Relaxed structures from a DFT study of Au on Si's site next to interstitial C in Si (Fd-3m)

They can include metastable forms, forms that only their symmetry keeps from distorting, and reference structures, such as a clean host or a free molecule. Many lattices were held, and may come from another functional. Learned potentials proposed many of the starting structures, and made any amorphous part.

A supercell with the defect (1 Au, 1 C and 215 Si atoms, net moment 3 μB), relaxed in HSE06:
217
Lattice="16.3327 0 0 0 0 16.3327 0 -16.3327 0" pbc="T T T"
Si 6.131 -15.651 0.684
Si 0.674 -15.648 0.671
Si 11.535 -15.644 0.664
Si 3.404 -12.924 0.684
Si 8.846 -12.928 0.685
Si 14.279 -12.907 0.664
Si 0.679 -10.198 0.691
Si 6.127 -10.209 0.685
Si 11.569 -10.204 0.675
Si 3.41 -7.52 0.663
Si 8.851 -7.486 0.675
Si 14.289 -7.488 0.681
Si 0.675 -4.779 0.664
Si 6.149 -4.775 0.664
Si 11.567 -4.766 0.682
Si 3.406 -2.048 0.671
Si 8.857 -2.043 0.691
Si 14.276 -2.047 0.665
Si 4.765 -14.29 2.038
Si 15.641 -14.27 2.008
Si 2.037 -11.567 2.042
Si 7.482 -11.573 2.047
Si 12.922 -11.563 2.044
Si 10.208 -8.848 2.039
Si 2.036 -6.171 1.994
Si 7.491 -6.132 2.044
Si 12.929 -6.127 2.042
Si 4.785 -3.413 2.008
Si 15.638 -3.417 2.015
Si 2.032 -0.69 2.021
Si 7.488 -0.685 2.043
Si 12.884 -0.686 1.995
Si 10.195 -14.292 2.053
Si 4.763 -8.86 2.052
Si 15.647 -8.844 2.051
Si 10.211 -3.408 2.052
Si 14.218 -15.621 3.301
Si 3.435 -4.837 3.301
Si 3.394 -15.661 3.376
Si 8.834 -15.655 3.416
Si 0.67 -12.929 3.39
Si 6.119 -12.936 3.409
Si 11.558 -12.924 3.405
Si 3.4 -10.22 3.415
Si 8.845 -10.21 3.401
Si 14.286 -10.208 3.409
Si 0.683 -7.487 3.406
Si 6.131 -7.497 3.405
Si 11.567 -7.488 3.402
Si 8.847 -4.769 3.41
Si 14.29 -4.765 3.401
Si 0.664 -2.058 3.364
Si 6.125 -2.052 3.391
Si 11.569 -2.039 3.406
Si 2.05 -3.518 4.616
Si 15.538 -0.672 4.617
Si 2.032 -14.305 4.732
Si 4.749 -0.691 4.732
Si 7.46 -14.305 4.78
Si 12.924 -14.29 4.753
Si 4.749 -11.595 4.78
Si 10.196 -11.57 4.768
Si 15.65 -11.574 4.766
Si 7.485 -8.859 4.769
Si 2.04 -8.85 4.769
Si 12.927 -8.843 4.769
Si 4.765 -6.132 4.753
Si 10.212 -6.128 4.769
Si 15.652 -6.118 4.769
Si 7.48 -3.405 4.766
Si 12.937 -3.403 4.77
Si 10.205 -0.682 4.769
Si 0.546 -15.657 5.952
Si 3.397 -2.177 5.952
Si 6.085 -15.676 6.137
Si 11.566 -15.646 6.122
Si 3.378 -12.969 6.137
Si 8.831 -12.936 6.127
Si 14.295 -12.944 6.127
Si 0.678 -10.212 6.127
Si 6.119 -10.224 6.127
Si 11.565 -10.209 6.124
Si 3.409 -7.489 6.121
Si 8.846 -7.49 6.124
Si 14.29 -7.476 6.125
Si 0.715 -4.767 6.081
Si 6.111 -4.76 6.127
Si 11.58 -4.765 6.126
Si 8.843 -2.044 6.127
Si 14.288 -2.006 6.081
Si 1.535 -1.187 6.945
Si 4.679 -14.375 7.52
Si 10.204 -14.287 7.486
Si 15.663 -14.321 7.479
Si 2.038 -11.578 7.486
Si 7.465 -11.59 7.498
Si 12.932 -11.572 7.48
Si 4.768 -8.851 7.486
Si 10.225 -8.83 7.488
Si 15.652 -8.842 7.481
Si 2.039 -6.121 7.476
Si 7.483 -6.124 7.481
Si 13.009 -6.046 7.498
Si 4.733 -3.392 7.478
Si 10.213 -3.403 7.482
Au 16.051 -3.005 7.532
Si 7.476 -0.685 7.486
Si 12.935 -0.683 7.476
C 2.135 -0.586 8.562
Si 14.468 -4.587 8.708
Si 8.843 -15.654 8.843
Si 14.29 -15.656 8.847
Si 6.083 -12.973 8.846
Si 0.69 -12.948 8.848
Si 11.568 -12.926 8.846
Si 3.402 -10.212 8.843
Si 8.848 -10.207 8.84
Si 14.292 -10.207 8.841
Si 0.68 -7.475 8.84
Si 6.129 -7.487 8.846
Si 11.611 -7.444 8.828
Si 3.398 -4.766 8.847
Si 8.848 -4.763 8.84
Si 6.106 -2.033 8.847
Si 11.58 -2.042 8.84
Si 3.37 -15.685 9.048
Si 0.951 -1.77 9.301
Si 7.488 -14.29 10.209
Si 12.931 -14.288 10.207
Si 4.765 -11.567 10.209
Si 10.212 -11.559 10.205
Si 15.652 -11.576 10.196
Si 2.041 -8.844 10.198
Si 7.496 -8.843 10.205
Si 12.937 -8.831 10.195
Si 4.768 -6.124 10.207
Si 10.223 -6.117 10.195
Si 15.651 -6.067 10.152
Si 7.479 -3.403 10.197
Si 12.988 -3.404 10.152
Si 10.212 -0.682 10.199
Si 2.033 -14.232 10.301
Si 4.822 -0.69 10.301
Si 2.131 -3.469 10.351
Si 15.585 -0.591 10.352
Si 14.303 -7.452 11.528
Si 11.602 -4.751 11.528
Si 11.567 -15.651 11.564
Si 6.169 -15.639 11.616
Si 3.416 -12.886 11.616
Si 8.849 -12.921 11.562
Si 14.29 -12.923 11.571
Si 0.68 -10.207 11.557
Si 6.133 -10.206 11.562
Si 11.574 -10.192 11.559
Si 3.403 -7.488 11.564
Si 8.863 -7.481 11.558
Si 0.669 -4.793 11.604
Si 6.132 -4.765 11.571
Si 14.261 -2.053 11.605
Si 8.848 -2.042 11.557
Si 0.674 -15.589 11.661
Si 3.466 -2.048 11.661
Si 4.774 -14.282 12.947
Si 10.208 -14.286 12.924
Si 7.489 -11.566 12.929
Si 12.928 -11.555 12.922
Si 2.037 -11.542 12.95
Si 4.77 -8.847 12.922
Si 10.212 -8.842 12.927
Si 15.652 -8.828 12.898
Si 2.047 -6.144 12.946
Si 7.5 -6.127 12.922
Si 12.934 -6.12 12.907
Si 10.226 -3.403 12.899
Si 15.651 -3.403 12.946
Si 7.513 -0.685 12.95
Si 12.91 -0.675 12.947
Si 15.632 -14.245 12.989
Si 4.809 -3.423 12.989
Si 2.046 -0.675 12.959
Si 3.412 -15.643 14.306
Si 8.855 -15.646 14.294
Si 14.274 -15.645 14.306
Si 0.682 -12.896 14.322
Si 6.133 -12.923 14.301
Si 11.567 -12.92 14.282
Si 3.409 -10.2 14.294
Si 8.85 -10.205 14.289
Si 14.292 -10.186 14.271
Si 0.679 -7.501 14.291
Si 6.134 -7.488 14.282
Si 11.576 -7.479 14.28
Si 3.409 -4.78 14.305
Si 8.869 -4.763 14.271
Si 14.284 -4.771 14.287
Si 0.68 -2.043 14.303
Si 6.159 -2.041 14.322
Si 11.553 -2.043 14.291
Si 2.04 -8.86 15.648
Si 12.93 -8.841 15.644
Si 10.214 -6.124 15.645
Si 15.646 -6.136 15.642
Si 12.919 -3.409 15.642
Si 10.195 -0.682 15.648
Si 2.042 -14.282 15.657
Si 7.491 -14.29 15.656
Si 12.913 -14.281 15.655
Si 4.765 -11.564 15.655
Si 10.206 -11.568 15.652
Si 15.642 -11.533 15.655
Si 7.488 -8.848 15.652
Si 4.774 -6.142 15.655
Si 2.043 -3.412 15.651
Si 7.521 -3.412 15.655
Si 4.773 -0.68 15.658
Si 15.642 -0.679 15.651

A supercell with the defect (1 Au, 1 C and 215 Si atoms, net moment 1 μB), relaxed in HSE06:
217
Lattice="16.3327 0 0 0 0 16.3327 0 -16.3327 0" pbc="T T T"
Si 6.131 -15.651 0.685
Si 0.675 -15.647 0.672
Si 11.535 -15.644 0.663
Si 3.405 -12.924 0.685
Si 8.847 -12.927 0.686
Si 14.281 -12.906 0.665
Si 0.68 -10.197 0.693
Si 6.128 -10.208 0.687
Si 11.57 -10.203 0.676
Si 3.411 -7.521 0.662
Si 8.853 -7.485 0.676
Si 14.291 -7.486 0.683
Si 0.676 -4.778 0.665
Si 6.15 -4.774 0.665
Si 11.569 -4.765 0.683
Si 3.408 -2.047 0.672
Si 8.858 -2.042 0.693
Si 14.277 -2.046 0.665
Si 4.766 -14.29 2.039
Si 15.643 -14.27 2.009
Si 2.038 -11.567 2.044
Si 7.483 -11.572 2.048
Si 12.924 -11.562 2.045
Si 10.209 -8.847 2.04
Si 2.037 -6.172 1.993
Si 7.493 -6.131 2.045
Si 12.931 -6.125 2.043
Si 4.785 -3.413 2.009
Si 15.64 -3.415 2.017
Si 2.034 -0.689 2.023
Si 7.488 -0.684 2.044
Si 12.883 -0.685 1.993
Si 10.196 -14.291 2.053
Si 4.765 -8.859 2.053
Si 15.648 -8.841 2.054
Si 10.214 -3.407 2.054
Si 14.217 -15.621 3.298
Si 3.434 -4.838 3.298
Si 3.395 -15.66 3.378
Si 8.835 -15.655 3.416
Si 0.671 -12.931 3.393
Si 6.12 -12.935 3.41
Si 11.56 -12.923 3.406
Si 3.401 -10.22 3.416
Si 8.847 -10.209 3.402
Si 14.288 -10.207 3.41
Si 0.684 -7.484 3.408
Si 6.133 -7.495 3.406
Si 11.569 -7.486 3.403
Si 8.848 -4.768 3.411
Si 14.292 -4.763 3.403
Si 0.666 -2.056 3.366
Si 6.125 -2.051 3.393
Si 11.572 -2.038 3.409
Si 2.052 -3.52 4.615
Si 15.535 -0.67 4.615
Si 2.032 -14.307 4.738
Si 4.748 -0.69 4.737
Si 7.461 -14.305 4.782
Si 12.925 -14.29 4.752
Si 4.75 -11.594 4.781
Si 10.198 -11.568 4.769
Si 15.651 -11.573 4.766
Si 7.487 -8.858 4.769
Si 2.041 -8.849 4.769
Si 12.929 -8.842 4.77
Si 4.765 -6.13 4.752
Si 10.213 -6.127 4.77
Si 15.656 -6.114 4.774
Si 7.482 -3.404 4.767
Si 12.942 -3.4 4.775
Si 10.206 -0.682 4.769
Si 0.542 -15.659 5.955
Si 3.396 -2.18 5.955
Si 6.087 -15.674 6.139
Si 11.566 -15.645 6.121
Si 3.38 -12.968 6.139
Si 8.833 -12.935 6.128
Si 14.296 -12.943 6.127
Si 0.679 -10.212 6.128
Si 6.12 -10.223 6.128
Si 11.567 -10.207 6.125
Si 3.41 -7.489 6.121
Si 8.848 -7.488 6.125
Si 14.292 -7.474 6.126
Si 0.717 -4.759 6.089
Si 6.112 -4.759 6.127
Si 11.581 -4.763 6.126
Si 8.844 -2.044 6.128
Si 14.295 -2.005 6.088
Si 1.539 -1.183 6.951
Si 4.683 -14.372 7.523
Si 10.205 -14.286 7.487
Si 15.663 -14.319 7.48
Si 2.04 -11.577 7.487
Si 7.468 -11.588 7.499
Si 12.933 -11.571 7.48
Si 4.769 -8.85 7.487
Si 10.226 -8.829 7.488
Si 15.654 -8.84 7.483
Si 2.042 -6.12 7.476
Si 7.484 -6.122 7.481
Si 13.01 -6.045 7.499
Si 4.736 -3.392 7.48
Si 10.214 -3.402 7.483
Au 16.05 -3.006 7.545
Si 7.478 -0.683 7.487
Si 12.935 -0.681 7.476
C 2.142 -0.58 8.563
Si 14.468 -4.587 8.713
Si 8.845 -15.653 8.844
Si 14.288 -15.653 8.846
Si 6.086 -12.97 8.847
Si 0.692 -12.948 8.849
Si 11.569 -12.925 8.847
Si 3.403 -10.21 8.844
Si 8.85 -10.205 8.841
Si 14.293 -10.206 8.841
Si 0.682 -7.473 8.841
Si 6.13 -7.486 8.847
Si 11.612 -7.443 8.829
Si 3.402 -4.767 8.846
Si 8.849 -4.762 8.841
Si 6.108 -2.031 8.848
Si 11.582 -2.041 8.841
Si 3.374 -15.682 9.051
Si 0.962 -1.761 9.297
Si 7.489 -14.288 10.21
Si 12.932 -14.286 10.208
Si 4.767 -11.565 10.21
Si 10.213 -11.558 10.206
Si 15.654 -11.575 10.197
Si 2.042 -8.842 10.199
Si 7.497 -8.842 10.206
Si 12.938 -8.831 10.196
Si 4.77 -6.124 10.208
Si 10.224 -6.116 10.196
Si 15.652 -6.068 10.154
Si 7.48 -3.402 10.197
Si 12.987 -3.403 10.154
Si 10.213 -0.681 10.199
Si 2.035 -14.23 10.302
Si 2.133 -3.469 10.346
Si 4.825 -0.688 10.302
Si 15.586 -0.589 10.346
Si 14.304 -7.453 11.53
Si 11.602 -4.751 11.53
Si 6.171 -15.637 11.617
Si 11.568 -15.65 11.565
Si 3.418 -12.884 11.617
Si 8.851 -12.92 11.563
Si 14.291 -12.921 11.572
Si 0.681 -10.206 11.557
Si 6.135 -10.205 11.563
Si 11.575 -10.191 11.56
Si 3.405 -7.487 11.565
Si 8.864 -7.48 11.56
Si 0.669 -4.791 11.602
Si 6.134 -4.764 11.572
Si 14.264 -2.053 11.602
Si 8.849 -2.041 11.557
Si 0.676 -15.589 11.66
Si 3.466 -2.047 11.66
Si 4.775 -14.28 12.948
Si 10.209 -14.284 12.925
Si 7.49 -11.565 12.93
Si 12.929 -11.554 12.923
Si 4.771 -8.846 12.924
Si 10.214 -8.841 12.928
Si 15.653 -8.828 12.9
Si 2.049 -6.142 12.946
Si 7.501 -6.126 12.923
Si 12.936 -6.12 12.907
Si 10.227 -3.402 12.9
Si 15.653 -3.402 12.946
Si 12.913 -0.673 12.945
Si 15.633 -14.245 12.989
Si 2.038 -11.541 12.951
Si 4.81 -3.423 12.989
Si 2.048 -0.675 12.959
Si 7.514 -0.684 12.95
Si 3.413 -15.642 14.305
Si 8.856 -15.645 14.295
Si 14.276 -15.644 14.307
Si 0.683 -12.895 14.322
Si 6.134 -12.921 14.303
Si 11.568 -12.919 14.283
Si 3.41 -10.199 14.295
Si 8.852 -10.204 14.289
Si 14.293 -10.185 14.272
Si 0.681 -7.499 14.291
Si 6.136 -7.487 14.283
Si 11.578 -7.478 14.281
Si 3.411 -4.779 14.307
Si 8.87 -4.762 14.273
Si 14.285 -4.77 14.287
Si 0.681 -2.041 14.303
Si 6.16 -2.039 14.322
Si 11.556 -2.042 14.291
Si 2.041 -8.86 15.648
Si 12.932 -8.84 15.646
Si 10.215 -6.123 15.646
Si 15.647 -6.134 15.642
Si 12.921 -3.408 15.642
Si 10.196 -0.681 15.648
Si 2.044 -14.281 15.658
Si 7.492 -14.289 15.657
Si 12.914 -14.28 15.656
Si 4.767 -11.563 15.657
Si 10.208 -11.567 15.653
Si 15.643 -11.533 15.656
Si 7.489 -8.848 15.653
Si 4.775 -6.141 15.656
Si 2.044 -3.411 15.652
Si 7.523 -3.412 15.656
Si 4.774 -0.679 15.658
Si 15.644 -0.678 15.652
